Relaxed structures: CdSe0.625Te0.375/CdSe on ZnTe(001)

Each layer is strained to the substrate's lattice, and an alloy is one quasirandom cell.

A superlattice of the two layers (Cd48Se41Te7), relaxed in r2SCAN:
96
Lattice="8.6083 0 0 0 8.6083 0 0 0 38.0273" pbc="T T T"
Cd 0 0.03 0.83
Cd 0 4.272 0.86
Cd 4.304 4.303 0.918
Cd 4.304 8.605 0.893
Se 2.13 0.022 2.403
Se 6.478 0.022 2.403
Se 2.132 4.277 2.449
Se 6.477 4.277 2.449
Cd 2.074 6.471 3.936
Cd 6.534 6.471 3.936
Cd 2.15 2.129 4.024
Cd 6.458 2.129 4.024
Se 0 2.1 5.58
Se 4.304 2.08 5.577
Se 0 6.516 5.583
Te 4.304 6.503 5.617
Cd 0 4.311 7.037
Cd 0 0.006 7.239
Cd 4.304 4.183 7.158
Cd 4.304 0.097 7.364
Se 2.114 0.044 8.868
Se 6.495 0.044 8.868
Te 2.113 4.266 8.868
Te 6.496 4.266 8.868
Cd 2.157 6.55 10.476
Cd 6.451 6.55 10.476
Cd 2.058 2.065 10.599
Cd 6.551 2.065 10.599
Se 0 2.118 12.258
Te 4.304 2.119 12.265
Te 0 6.485 12.255
Te 4.304 6.482 12.267
Cd 0 4.207 13.887
Cd 0 0.093 13.954
Cd 4.304 4.298 14.02
Cd 4.304 8.605 14.082
Se 2.108 4.259 15.515
Se 6.501 4.259 15.515
Se 2.109 0.044 15.563
Se 6.499 0.044 15.563
Cd 2.029 6.442 17.021
Cd 6.58 6.442 17.021
Cd 2.149 2.166 17.164
Cd 6.46 2.166 17.164
Te 4.304 6.453 18.646
Se 0 2.16 18.718
Se 4.304 2.162 18.708
Se 0 6.45 18.715
Cd 0 0.004 20.266
Cd 4.304 0.07 20.333
Cd 4.304 4.244 20.344
Cd 0 4.302 20.279
Se 2.133 0.014 21.851
Se 6.475 0.014 21.851
Se 2.134 4.291 21.86
Se 6.475 4.291 21.86
Cd 2.137 2.151 23.422
Cd 6.471 2.151 23.422
Cd 2.15 6.459 23.392
Cd 6.458 6.459 23.392
Se 0 6.458 24.947
Se 4.304 6.458 24.94
Se 0 2.153 24.981
Se 4.304 2.153 24.951
Cd 0 4.315 26.512
Cd 4.304 4.309 26.499
Cd 0 8.6 26.512
Cd 4.304 8.607 26.498
Se 2.156 -0.001 28.053
Se 6.453 -0.001 28.053
Se 2.155 4.307 28.054
Se 6.453 4.307 28.054
Cd 2.152 2.152 29.604
Cd 6.456 2.152 29.604
Cd 2.152 6.458 29.605
Cd 6.457 6.458 29.605
Se 4.304 6.458 31.148
Se 0 2.151 31.154
Se 4.304 2.151 31.153
Se 0 6.458 31.154
Cd 0 0 32.709
Cd 0 4.305 32.704
Cd 4.304 4.308 32.697
Cd 4.304 8.605 32.703
Se 2.156 4.313 34.248
Se 6.452 4.313 34.248
Se 2.156 8.599 34.256
Se 6.452 8.599 34.256
Cd 2.182 2.156 35.788
Cd 6.427 2.156 35.788
Cd 2.155 6.452 35.821
Cd 6.453 6.452 35.821
Se 0 2.161 37.301
Se 4.304 2.158 37.372
Se 0 6.446 37.365
Se 4.304 6.446 37.377
